Relaxed structures from a DFT study of As on Ga's site in GaN (P63mc)

They can include metastable forms and reference structures, such as a clean host or a free molecule. Learned potentials proposed many of the starting structures, and made any amorphous part.

A periodic cell (AsGa77N78), relaxed in HSE06:
156
Lattice="11.1438 -2.7574 5.1846 -1.592 -8.2721 10.3692 6.3679 -5.5148 -10.3692" pbc="T T T"
N 7.963 -6.553 -8.305
Ga 6.351 -7.377 -7.733
N 6.349 -7.363 -5.788
N 9.569 -7.366 -5.789
N 12.747 -7.357 -5.824
N 4.756 -4.603 -5.785
Ga 6.366 -9.196 -5.183
Ga 4.766 -6.438 -5.165
Ga 7.96 -6.413 -5.22
Ga 11.154 -6.443 -5.17
N 6.37 -9.203 -3.227
N 9.536 -9.217 -3.223
N 12.727 -9.197 -3.228
N 15.919 -9.19 -3.218
N 4.771 -6.433 -3.215
N 7.954 -6.437 -3.244
N 11.134 -6.448 -3.221
N 3.172 -3.651 -3.223
N 6.364 -3.674 -3.243
Ga 4.792 -10.116 -2.586
Ga 7.948 -10.117 -2.581
Ga 11.139 -10.114 -2.585
Ga 14.325 -10.109 -2.59
Ga 6.37 -7.352 -2.596
Ga 9.536 -7.36 -2.6
Ga 12.724 -7.357 -2.587
Ga 4.776 -4.586 -2.6
Ga 7.954 -4.598 -2.609
Ga 15.887 -7.353 -2.547
N 11.135 -4.596 -0.662
N 4.782 -10.128 -0.641
N 7.962 -10.126 -0.636
N 11.142 -10.111 -0.632
N 14.322 -10.114 -0.633
N 3.188 -7.356 -0.64
N 6.371 -7.363 -0.639
N 9.548 -7.354 -0.641
N 12.732 -7.353 -0.632
N 4.777 -4.593 -0.644
N 7.957 -4.596 -0.647
N 3.172 -1.826 -0.638
Ga 14.327 -11.952 -0.005
Ga 11.143 -11.95 0.007
Ga 3.193 -9.193 -0.001
Ga 6.37 -9.203 0.011
Ga 9.55 -9.189 0.004
Ga 12.734 -9.192 0.004
Ga 4.782 -6.434 -0.008
Ga 7.957 -6.434 -0.004
Ga 11.14 -6.431 -0.011
Ga 14.32 -6.429 0.008
Ga 3.189 -3.672 -0.001
Ga 6.368 -3.675 -0.005
Ga 9.547 -3.679 -0.017
Ga 4.751 -11.932 0.112
Ga 7.991 -11.931 0.115
Ga 1.594 -0.949 0.113
N 6.372 -12.865 0.187
N 3.179 -9.173 1.949
N 1.595 -6.423 1.941
N 4.786 -6.435 1.946
N 11.159 -6.405 1.948
N 9.56 -3.672 1.944
N 9.561 -14.705 1.966
N 11.175 -11.951 1.959
N 14.35 -11.966 1.953
N 6.372 -9.192 1.965
N 9.569 -9.163 1.957
N 12.743 -9.189 1.958
N 7.966 -6.426 1.952
N 3.203 -3.691 1.951
N 6.377 -3.675 1.951
N 4.672 -11.889 2.063
N 8.07 -11.887 2.065
Ga 6.37 -12.866 2.379
Ga 9.59 -12.868 2.636
Ga 12.754 -12.871 2.595
Ga 4.763 -10.081 2.634
Ga 7.981 -10.078 2.634
Ga 11.147 -10.109 2.592
Ga 14.332 -10.116 2.595
Ga 6.374 -7.352 2.59
Ga 3.187 -7.344 2.573
Ga 9.563 -7.332 2.589
Ga 12.737 -7.348 2.594
Ga 1.592 -4.582 2.572
Ga 4.787 -4.602 2.59
Ga 7.965 -4.591 2.592
Ga 11.144 -4.578 2.592
Ga 3.206 -1.865 2.635
Ga 6.38 -1.838 2.591
N 14.348 -15.617 4.541
N 6.365 -12.868 4.485
N 12.747 -12.871 4.547
N 1.598 -10.112 4.532
N 11.146 -10.109 4.548
N 3.187 -7.351 4.53
N 6.369 -7.343 4.547
N 9.556 -7.341 4.543
N 12.738 -7.346 4.545
N 1.59 -4.586 4.53
N 4.78 -4.597 4.547
N 7.973 -4.586 4.547
N 11.161 -4.58 4.54
N 9.57 -12.88 4.579
N 4.774 -10.089 4.58
N 7.959 -10.088 4.577
Ga 4.793 -11.958 5.15
Ga 7.94 -11.96 5.141
Ga 1.587 -6.432 5.101
Ga 12.743 -14.711 5.186
Ga 11.153 -11.951 5.186
Ga 3.179 -9.186 5.186
Ga 6.366 -9.179 5.198
Ga 9.554 -9.182 5.182
Ga 12.741 -9.187 5.174
Ga 4.774 -6.432 5.18
Ga 7.961 -6.426 5.181
Ga 11.146 -6.423 5.181
Ga 3.186 -3.684 5.191
Ga 6.373 -3.678 5.185
Ga 9.566 -3.667 5.196
N 12.713 -14.714 7.138
N 7.949 -11.954 7.115
N 11.145 -11.955 7.135
N 3.171 -9.184 7.142
N 6.356 -9.184 7.148
N 9.543 -9.191 7.133
N 1.531 -6.468 7.058
N 4.749 -6.436 7.139
N 7.946 -6.432 7.136
N 11.128 -6.444 7.132
Ga 9.538 -12.872 7.748
Ga 7.948 -10.121 7.749
Ga 11.144 -10.108 7.729
Ga 12.743 -12.873 7.76
Ga 1.591 -10.094 7.785
Ga 4.77 -10.114 7.772
As -0.002 -7.353 7.799
Ga 3.173 -7.359 7.785
Ga 6.356 -7.35 7.778
Ga 9.541 -7.353 7.761
N 4.767 -10.105 9.732
N 7.951 -10.117 9.708
N 11.143 -10.108 9.673
N 6.365 -7.352 9.731
N 3.172 -7.343 9.732
N 9.55 -7.349 9.716
Ga 11.141 -11.946 10.279
Ga 9.55 -9.196 10.281
Ga 3.175 -9.184 10.381
Ga 6.366 -9.193 10.359
N 11.144 -11.877 12.236
N 9.611 -9.226 12.237
N 6.395 -9.195 12.318
Ga 7.972 -10.12 12.963

A periodic cell (AsGa77N78, charge +1, net moment 1 μB), relaxed in HSE06:
156
Lattice="11.1438 -2.7574 5.1846 -1.592 -8.2721 10.3692 6.3679 -5.5148 -10.3692" pbc="T T T"
N 7.962 -6.449 -8.376
Ga 6.362 -7.356 -7.76
N 6.364 -7.354 -5.811
N 9.555 -7.357 -5.81
N 12.739 -7.354 -5.824
N 4.771 -4.596 -5.809
Ga 6.367 -9.189 -5.189
Ga 4.772 -6.435 -5.178
Ga 7.96 -6.433 -5.183
Ga 11.147 -6.438 -5.18
N 6.367 -9.195 -3.231
N 9.541 -9.208 -3.229
N 12.731 -9.194 -3.231
N 15.92 -9.19 -3.226
N 4.772 -6.433 -3.226
N 7.958 -6.437 -3.228
N 11.14 -6.443 -3.228
N 3.175 -3.662 -3.229
N 6.364 -3.676 -3.228
Ga 4.782 -10.09 -2.584
Ga 7.952 -10.091 -2.581
Ga 11.143 -10.111 -2.589
Ga 14.325 -10.109 -2.592
Ga 9.548 -7.356 -2.592
Ga 12.734 -7.356 -2.592
Ga 15.911 -7.356 -2.574
Ga 6.366 -7.346 -2.591
Ga 4.774 -4.593 -2.592
Ga 7.957 -4.597 -2.594
N 4.778 -10.119 -0.639
N 7.961 -10.117 -0.636
N 11.143 -10.111 -0.636
N 14.327 -10.111 -0.637
N 3.187 -7.355 -0.64
N 6.369 -7.358 -0.638
N 9.551 -7.354 -0.638
N 12.735 -7.353 -0.637
N 4.776 -4.594 -0.64
N 7.958 -4.596 -0.639
N 11.139 -4.597 -0.646
N 3.178 -1.833 -0.638
N 6.371 -12.866 -0.428
Ga 11.148 -11.946 0.003
Ga 14.326 -11.948 -0.006
Ga 3.183 -9.189 -0.002
Ga 6.368 -9.192 0.009
Ga 9.556 -9.188 0.003
Ga 12.736 -9.192 0
Ga 4.778 -6.434 -0.003
Ga 7.959 -6.435 -0.001
Ga 11.144 -6.436 -0.007
Ga 14.324 -6.434 -0.001
Ga 3.187 -3.68 0.001
Ga 6.367 -3.676 -0.001
Ga 9.547 -3.679 -0.01
Ga 4.748 -11.932 0.056
Ga 7.99 -11.931 0.058
Ga 1.593 -0.951 0.057
N 1.596 -6.43 1.948
N 9.555 -3.675 1.949
N 9.556 -14.704 1.959
N 11.149 -11.951 1.956
N 14.337 -11.961 1.952
N 4.763 -11.941 1.993
N 7.976 -11.939 1.994
N 3.187 -9.191 1.951
N 6.369 -9.192 1.959
N 9.555 -9.186 1.956
N 12.737 -9.191 1.955
N 4.78 -6.433 1.951
N 7.962 -6.432 1.953
N 11.152 -6.419 1.951
N 3.188 -3.675 1.953
N 6.37 -3.675 1.953
Ga 6.369 -12.867 2.597
Ga 9.563 -12.869 2.611
Ga 12.738 -12.868 2.594
Ga 4.776 -10.102 2.609
Ga 7.964 -10.099 2.609
Ga 11.145 -10.11 2.594
Ga 14.328 -10.112 2.592
Ga 3.189 -7.353 2.578
Ga 6.37 -7.351 2.592
Ga 12.736 -7.354 2.594
Ga 9.553 -7.348 2.591
Ga 1.592 -4.588 2.579
Ga 4.778 -4.596 2.59
Ga 7.955 -4.598 2.592
Ga 11.123 -4.599 2.6
Ga 3.193 -1.843 2.61
Ga 6.372 -1.839 2.592
N 14.337 -15.621 4.545
N 12.739 -12.87 4.546
N 1.596 -10.111 4.54
N 11.145 -10.11 4.548
N 3.185 -7.355 4.539
N 12.737 -7.35 4.546
N 6.367 -7.35 4.547
N 9.553 -7.348 4.544
N 1.59 -4.591 4.539
N 4.777 -4.596 4.546
N 7.965 -4.591 4.545
N 11.152 -4.589 4.544
N 6.367 -12.868 4.552
N 9.555 -12.871 4.558
N 4.775 -10.106 4.558
N 7.959 -10.105 4.557
Ga 1.591 -6.433 5.112
Ga 12.733 -14.707 5.185
Ga 11.146 -11.951 5.182
Ga 4.776 -11.949 5.186
Ga 7.959 -11.949 5.182
Ga 3.185 -9.191 5.18
Ga 6.367 -9.186 5.188
Ga 9.552 -9.187 5.18
Ga 12.739 -9.19 5.177
Ga 4.776 -6.432 5.179
Ga 7.959 -6.431 5.181
Ga 11.143 -6.435 5.182
Ga 3.186 -3.68 5.184
Ga 6.369 -3.677 5.184
Ga 9.553 -3.676 5.193
N 12.734 -14.711 7.138
N 7.956 -11.951 7.137
N 11.144 -11.955 7.136
N 3.179 -9.189 7.139
N 6.362 -9.188 7.141
N 9.547 -9.188 7.135
N 1.541 -6.462 7.1
N 4.757 -6.435 7.137
N 7.952 -6.431 7.136
N 11.141 -6.43 7.135
Ga 11.144 -10.11 7.739
Ga 9.545 -12.873 7.763
Ga 12.741 -12.872 7.765
Ga 1.611 -10.114 7.787
Ga 4.779 -10.114 7.778
Ga 7.954 -10.113 7.762
As -0.003 -7.353 7.778
Ga 3.197 -7.368 7.787
Ga 6.364 -7.351 7.775
Ga 9.547 -7.347 7.763
N 4.772 -10.107 9.733
N 7.955 -10.113 9.722
N 11.143 -10.11 9.697
N 6.367 -7.352 9.729
N 3.178 -7.348 9.732
N 9.552 -7.349 9.722
Ga 11.143 -11.95 10.294
Ga 9.549 -9.191 10.294
Ga 3.184 -9.19 10.378
Ga 6.366 -9.19 10.363
N 11.144 -11.894 12.281
N 6.384 -9.192 12.321
N 9.597 -9.218 12.28
Ga 7.946 -10.127 12.969

A periodic cell (AsGa77N78, charge +2), relaxed in HSE06:
156
Lattice="11.1438 -2.7574 5.1846 -1.592 -8.2721 10.3692 6.3679 -5.5148 -10.3692" pbc="T T T"
N 7.963 -6.422 -8.438
Ga 6.366 -7.349 -7.779
N 9.549 -7.354 -5.826
N 12.737 -7.353 -5.823
N 6.37 -7.35 -5.828
N 4.777 -4.591 -5.826
Ga 6.367 -9.181 -5.193
Ga 4.775 -6.431 -5.19
Ga 7.961 -6.432 -5.185
Ga 11.142 -6.434 -5.187
N 6.365 -9.187 -3.234
N 9.538 -9.213 -3.233
N 12.73 -9.195 -3.23
N 15.918 -9.191 -3.228
N 4.77 -6.43 -3.234
N 7.96 -6.436 -3.233
N 11.14 -6.441 -3.231
N 3.17 -3.656 -3.232
N 6.365 -3.679 -3.232
Ga 4.787 -10.065 -2.573
Ga 7.945 -10.064 -2.574
Ga 11.144 -10.109 -2.588
Ga 14.322 -10.11 -2.59
Ga 9.549 -7.354 -2.594
Ga 12.734 -7.357 -2.593
Ga 15.919 -7.355 -2.593
Ga 6.365 -7.333 -2.592
Ga 4.773 -4.593 -2.593
Ga 7.958 -4.597 -2.594
N 6.369 -12.867 -0.767
N 4.78 -10.109 -0.639
N 7.957 -10.108 -0.64
N 11.143 -10.111 -0.637
N 14.329 -10.113 -0.636
N 3.186 -7.354 -0.639
N 6.368 -7.352 -0.64
N 9.553 -7.352 -0.64
N 12.736 -7.354 -0.638
N 4.775 -4.593 -0.641
N 7.96 -4.595 -0.639
N 11.148 -4.592 -0.627
N 3.188 -1.835 -0.639
Ga 4.734 -11.924 0.002
Ga 8.002 -11.923 0.001
Ga 11.154 -11.943 0.005
Ga 14.323 -11.947 -0.005
Ga 6.368 -9.177 0.013
Ga 9.563 -9.183 0.005
Ga 12.738 -9.192 0
Ga 4.776 -6.432 0.001
Ga 7.96 -6.433 0
Ga 11.147 -6.439 -0.005
Ga 14.326 -6.439 -0.007
Ga 3.186 -3.688 0.006
Ga 6.368 -3.679 -0.001
Ga 9.545 -3.681 -0.007
Ga 1.593 -0.967 0.001
N 4.786 -11.955 1.932
N 7.954 -11.952 1.931
N 9.56 -14.705 1.955
N 11.147 -11.951 1.955
N 14.338 -11.97 1.953
N 3.186 -9.194 1.959
N 6.369 -9.191 1.956
N 9.556 -9.189 1.954
N 12.738 -9.193 1.955
N 1.595 -6.433 1.957
N 4.776 -6.433 1.956
N 7.962 -6.435 1.953
N 11.156 -6.415 1.953
N 3.182 -3.673 1.956
N 6.369 -3.674 1.953
N 9.551 -3.678 1.952
Ga 6.37 -12.866 2.598
Ga 9.554 -12.868 2.594
Ga 12.735 -12.867 2.6
Ga 4.78 -10.11 2.591
Ga 7.961 -10.106 2.592
Ga 11.146 -10.11 2.597
Ga 14.328 -10.11 2.592
Ga 3.188 -7.352 2.588
Ga 6.368 -7.35 2.595
Ga 9.551 -7.351 2.593
Ga 12.736 -7.357 2.597
Ga 1.592 -4.593 2.588
Ga 4.776 -4.594 2.592
Ga 7.945 -4.604 2.594
Ga 11.099 -4.609 2.612
Ga 3.189 -1.836 2.592
Ga 6.373 -1.841 2.595
N 14.329 -15.628 4.546
N 6.368 -12.867 4.542
N 9.549 -12.868 4.543
N 12.738 -12.869 4.55
N 4.776 -10.113 4.542
N 7.96 -10.113 4.543
N 6.365 -7.353 4.549
N 9.551 -7.35 4.546
N 12.736 -7.351 4.549
N 4.775 -4.595 4.546
N 7.96 -4.595 4.546
N 11.142 -4.593 4.546
N 1.588 -10.106 4.558
N 11.144 -10.11 4.551
N 3.178 -7.352 4.559
N 1.589 -4.601 4.558
Ga 1.585 -6.438 5.126
Ga 12.724 -14.702 5.191
Ga 4.777 -11.95 5.185
Ga 11.14 -11.95 5.182
Ga 7.96 -11.948 5.186
Ga 14.318 -11.94 5.191
Ga 3.191 -9.196 5.176
Ga 6.369 -9.192 5.181
Ga 9.549 -9.192 5.18
Ga 12.737 -9.192 5.182
Ga 4.778 -6.43 5.179
Ga 7.957 -6.435 5.185
Ga 11.141 -6.447 5.19
Ga 3.188 -3.675 5.178
Ga 6.366 -3.677 5.185
Ga 9.54 -3.683 5.198
N 12.737 -14.708 7.142
N 11.142 -11.955 7.141
N 7.958 -11.949 7.143
N 3.185 -9.193 7.136
N 6.366 -9.191 7.138
N 9.548 -9.188 7.14
N 4.749 -6.434 7.138
N 7.952 -6.433 7.141
N 11.142 -6.431 7.143
N 1.487 -6.493 7.174
Ga 11.143 -10.111 7.742
Ga 9.547 -12.874 7.771
Ga 12.736 -12.87 7.773
Ga 1.636 -10.122 7.796
Ga 4.79 -10.12 7.777
Ga 7.958 -10.111 7.771
As 0 -7.353 7.773
Ga 3.215 -7.386 7.795
Ga 6.364 -7.354 7.774
Ga 9.546 -7.349 7.772
N 4.779 -10.109 9.731
N 7.966 -10.109 9.742
N 11.143 -10.111 9.716
N 3.183 -7.356 9.729
N 6.366 -7.353 9.729
N 9.553 -7.358 9.742
Ga 11.143 -11.942 10.31
Ga 9.559 -9.195 10.31
Ga 3.196 -9.197 10.382
Ga 6.368 -9.188 10.365
N 6.393 -9.191 12.323
N 11.143 -11.83 12.359
N 9.655 -9.251 12.359
Ga 7.928 -10.144 12.982

A periodic cell (AsGa77N78, charge +2), relaxed in HSE06:
156
Lattice="11.1438 -2.7574 5.1846 -1.592 -8.2721 10.3692 6.3679 -5.5148 -10.3692" pbc="T T T"
N 7.963 -6.422 -8.436
Ga 6.366 -7.349 -7.778
N 6.37 -7.35 -5.826
N 9.549 -7.354 -5.825
N 12.738 -7.353 -5.822
N 4.777 -4.592 -5.825
Ga 6.368 -9.181 -5.192
Ga 4.775 -6.431 -5.188
Ga 7.961 -6.432 -5.184
Ga 11.142 -6.434 -5.186
N 6.365 -9.187 -3.233
N 9.538 -9.213 -3.231
N 12.73 -9.195 -3.229
N 15.918 -9.192 -3.227
N 4.77 -6.43 -3.233
N 7.96 -6.436 -3.231
N 11.14 -6.441 -3.229
N 3.17 -3.656 -3.231
N 6.365 -3.679 -3.23
Ga 4.787 -10.065 -2.571
Ga 7.946 -10.064 -2.573
Ga 11.144 -10.109 -2.586
Ga 14.323 -10.11 -2.589
Ga 9.549 -7.354 -2.593
Ga 12.734 -7.357 -2.592
Ga 15.92 -7.355 -2.592
Ga 6.365 -7.333 -2.591
Ga 4.774 -4.593 -2.592
Ga 7.959 -4.598 -2.593
N 6.369 -12.867 -0.765
N 4.78 -10.109 -0.637
N 7.957 -10.108 -0.639
N 11.143 -10.111 -0.636
N 14.329 -10.113 -0.635
N 3.187 -7.354 -0.638
N 6.368 -7.352 -0.639
N 9.553 -7.352 -0.638
N 12.737 -7.354 -0.637
N 4.775 -4.593 -0.639
N 7.96 -4.595 -0.638
N 11.148 -4.592 -0.625
N 3.189 -1.835 -0.638
Ga 4.734 -11.924 0.003
Ga 8.002 -11.923 0.002
Ga 11.155 -11.943 0.006
Ga 14.324 -11.947 -0.004
Ga 6.368 -9.177 0.015
Ga 9.563 -9.183 0.006
Ga 12.738 -9.192 0.001
Ga 4.776 -6.432 0.003
Ga 7.96 -6.433 0.001
Ga 11.147 -6.439 -0.004
Ga 14.326 -6.439 -0.005
Ga 3.187 -3.689 0.007
Ga 6.368 -3.679 0.001
Ga 9.545 -3.681 -0.006
Ga 1.593 -0.967 0.003
N 4.786 -11.955 1.933
N 7.954 -11.952 1.932
N 9.56 -14.705 1.957
N 11.147 -11.951 1.956
N 14.338 -11.97 1.954
N 3.186 -9.194 1.961
N 6.37 -9.191 1.957
N 9.556 -9.189 1.956
N 12.738 -9.193 1.956
N 1.595 -6.433 1.958
N 4.777 -6.433 1.958
N 7.963 -6.435 1.954
N 11.157 -6.415 1.955
N 3.182 -3.673 1.957
N 6.369 -3.674 1.954
N 9.551 -3.678 1.953
Ga 6.371 -12.866 2.599
Ga 9.555 -12.868 2.595
Ga 12.735 -12.867 2.601
Ga 4.781 -10.11 2.592
Ga 7.962 -10.106 2.593
Ga 11.146 -10.11 2.598
Ga 14.328 -10.11 2.593
Ga 3.188 -7.353 2.59
Ga 6.369 -7.35 2.596
Ga 9.552 -7.351 2.595
Ga 12.736 -7.357 2.599
Ga 1.592 -4.593 2.59
Ga 4.776 -4.594 2.593
Ga 7.946 -4.604 2.595
Ga 11.099 -4.609 2.614
Ga 3.189 -1.836 2.593
Ga 6.373 -1.841 2.596
N 14.329 -15.628 4.547
N 6.369 -12.867 4.543
N 9.549 -12.868 4.545
N 4.776 -10.113 4.544
N 7.96 -10.113 4.544
N 9.552 -7.35 4.547
N 12.736 -7.351 4.55
N 4.775 -4.595 4.548
N 7.96 -4.595 4.547
N 11.142 -4.593 4.548
N 12.738 -12.869 4.551
N 1.588 -10.106 4.56
N 11.145 -10.111 4.552
N 3.178 -7.352 4.56
N 6.365 -7.353 4.55
N 1.589 -4.601 4.559
Ga 1.585 -6.438 5.127
Ga 12.724 -14.702 5.193
Ga 4.777 -11.95 5.186
Ga 11.14 -11.95 5.183
Ga 7.96 -11.948 5.188
Ga 14.318 -11.94 5.192
Ga 3.192 -9.196 5.178
Ga 6.37 -9.193 5.182
Ga 9.549 -9.192 5.181
Ga 12.738 -9.193 5.183
Ga 4.778 -6.43 5.181
Ga 7.957 -6.435 5.186
Ga 11.141 -6.447 5.192
Ga 3.188 -3.675 5.18
Ga 6.366 -3.677 5.187
Ga 9.541 -3.683 5.2
N 12.738 -14.708 7.143
N 11.142 -11.955 7.142
N 7.958 -11.949 7.144
N 3.186 -9.193 7.137
N 6.367 -9.191 7.14
N 9.548 -9.188 7.141
N 4.75 -6.434 7.139
N 7.953 -6.433 7.142
N 11.143 -6.431 7.145
N 1.488 -6.493 7.175
Ga 11.143 -10.111 7.744
Ga 9.548 -12.874 7.772
Ga 12.736 -12.87 7.774
Ga 1.636 -10.122 7.797
Ga 4.79 -10.12 7.779
Ga 7.958 -10.111 7.772
As 0 -7.353 7.774
Ga 3.216 -7.386 7.797
Ga 6.364 -7.354 7.775
Ga 9.547 -7.349 7.773
N 4.779 -10.109 9.732
N 7.967 -10.109 9.744
N 11.144 -10.111 9.718
N 3.184 -7.356 9.731
N 6.366 -7.353 9.73
N 9.553 -7.358 9.744
Ga 11.143 -11.942 10.312
Ga 9.559 -9.195 10.312
Ga 3.196 -9.197 10.383
Ga 6.368 -9.188 10.367
N 6.394 -9.191 12.324
N 11.144 -11.83 12.36
N 9.655 -9.251 12.36
Ga 7.928 -10.144 12.983

A periodic cell (AsGa77N78, charge +1, net moment 1 μB), relaxed in HSE06:
156
Lattice="11.1438 -2.7574 5.1846 -1.592 -8.2721 10.3692 6.3679 -5.5148 -10.3692" pbc="T T T"
N 7.963 -6.449 -8.373
Ga 6.362 -7.356 -7.757
N 6.365 -7.353 -5.808
N 9.556 -7.357 -5.808
N 12.74 -7.354 -5.822
N 4.772 -4.596 -5.807
Ga 6.368 -9.189 -5.187
Ga 4.773 -6.434 -5.176
Ga 7.961 -6.433 -5.18
Ga 11.148 -6.438 -5.177
N 6.368 -9.195 -3.229
N 9.542 -9.207 -3.226
N 12.732 -9.194 -3.228
N 15.921 -9.19 -3.223
N 4.773 -6.432 -3.223
N 7.959 -6.437 -3.225
N 11.141 -6.442 -3.225
N 3.176 -3.661 -3.226
N 6.365 -3.675 -3.225
Ga 4.783 -10.09 -2.581
Ga 7.952 -10.09 -2.578
Ga 11.144 -10.11 -2.586
Ga 14.326 -10.109 -2.589
Ga 9.549 -7.356 -2.59
Ga 12.735 -7.356 -2.589
Ga 15.912 -7.355 -2.571
Ga 6.367 -7.346 -2.588
Ga 4.775 -4.593 -2.59
Ga 7.958 -4.597 -2.591
N 4.779 -10.118 -0.637
N 7.962 -10.117 -0.634
N 11.144 -10.11 -0.634
N 14.328 -10.111 -0.634
N 3.187 -7.354 -0.638
N 6.37 -7.358 -0.635
N 9.552 -7.353 -0.635
N 12.736 -7.352 -0.634
N 4.777 -4.594 -0.637
N 7.959 -4.596 -0.636
N 11.14 -4.596 -0.644
N 3.179 -1.832 -0.635
N 6.371 -12.866 -0.424
Ga 11.149 -11.946 0.006
Ga 14.327 -11.948 -0.003
Ga 3.184 -9.189 0.001
Ga 6.369 -9.191 0.011
Ga 9.557 -9.187 0.006
Ga 12.737 -9.191 0.003
Ga 4.779 -6.433 0
Ga 7.96 -6.434 0.002
Ga 11.145 -6.435 -0.004
Ga 14.325 -6.434 0.002
Ga 3.188 -3.679 0.003
Ga 6.368 -3.676 0.002
Ga 9.548 -3.679 -0.008
Ga 4.749 -11.932 0.059
Ga 7.991 -11.931 0.061
Ga 1.594 -0.951 0.06
N 9.557 -14.704 1.962
N 11.15 -11.95 1.959
N 14.338 -11.961 1.955
N 4.763 -11.941 1.996
N 7.977 -11.939 1.997
N 3.188 -9.191 1.953
N 6.37 -9.192 1.961
N 9.556 -9.186 1.958
N 12.738 -9.191 1.958
N 1.597 -6.429 1.951
N 4.781 -6.432 1.954
N 7.963 -6.432 1.956
N 11.153 -6.419 1.954
N 3.189 -3.674 1.955
N 6.371 -3.674 1.955
N 9.556 -3.674 1.952
Ga 6.37 -12.866 2.599
Ga 9.564 -12.869 2.613
Ga 12.739 -12.868 2.597
Ga 4.777 -10.102 2.611
Ga 7.965 -10.099 2.612
Ga 11.146 -10.11 2.596
Ga 14.329 -10.111 2.595
Ga 3.19 -7.352 2.581
Ga 6.371 -7.351 2.594
Ga 12.737 -7.353 2.597
Ga 9.554 -7.348 2.593
Ga 1.593 -4.588 2.581
Ga 4.779 -4.595 2.593
Ga 7.956 -4.597 2.595
Ga 11.124 -4.598 2.602
Ga 3.194 -1.843 2.613
Ga 6.373 -1.839 2.595
N 14.338 -15.621 4.547
N 12.74 -12.869 4.549
N 1.597 -10.11 4.542
N 3.186 -7.354 4.541
N 6.368 -7.349 4.549
N 9.554 -7.347 4.546
N 12.738 -7.35 4.548
N 1.591 -4.591 4.542
N 4.778 -4.595 4.548
N 7.966 -4.591 4.548
N 11.153 -4.588 4.547
N 6.368 -12.868 4.555
N 9.556 -12.871 4.561
N 4.776 -10.105 4.561
N 7.96 -10.105 4.56
N 11.145 -10.11 4.551
Ga 1.592 -6.433 5.114
Ga 12.734 -14.707 5.188
Ga 11.147 -11.95 5.185
Ga 4.777 -11.949 5.189
Ga 7.959 -11.949 5.185
Ga 3.186 -9.19 5.183
Ga 6.368 -9.186 5.191
Ga 9.553 -9.187 5.183
Ga 12.739 -9.19 5.18
Ga 4.777 -6.431 5.182
Ga 7.96 -6.43 5.184
Ga 11.144 -6.435 5.185
Ga 3.187 -3.679 5.186
Ga 6.37 -3.677 5.187
Ga 9.554 -3.675 5.195
N 12.735 -14.711 7.141
N 7.956 -11.95 7.139
N 11.145 -11.954 7.139
N 3.179 -9.188 7.141
N 6.363 -9.187 7.144
N 9.548 -9.188 7.138
N 1.542 -6.462 7.102
N 4.758 -6.434 7.14
N 7.953 -6.431 7.139
N 11.142 -6.43 7.137
Ga 11.145 -10.109 7.741
Ga 9.546 -12.873 7.765
Ga 12.742 -12.872 7.767
Ga 1.612 -10.113 7.79
Ga 4.78 -10.113 7.781
Ga 7.954 -10.112 7.765
As -0.002 -7.353 7.781
Ga 3.198 -7.368 7.79
Ga 6.365 -7.351 7.778
Ga 9.548 -7.346 7.765
N 4.773 -10.106 9.735
N 7.956 -10.113 9.725
N 11.144 -10.109 9.7
N 6.367 -7.352 9.732
N 3.179 -7.348 9.735
N 9.553 -7.348 9.725
Ga 11.144 -11.949 10.297
Ga 9.551 -9.191 10.296
Ga 3.185 -9.189 10.381
Ga 6.367 -9.189 10.366
N 11.144 -11.893 12.283
N 6.386 -9.192 12.323
N 9.599 -9.218 12.282
Ga 7.947 -10.126 12.972
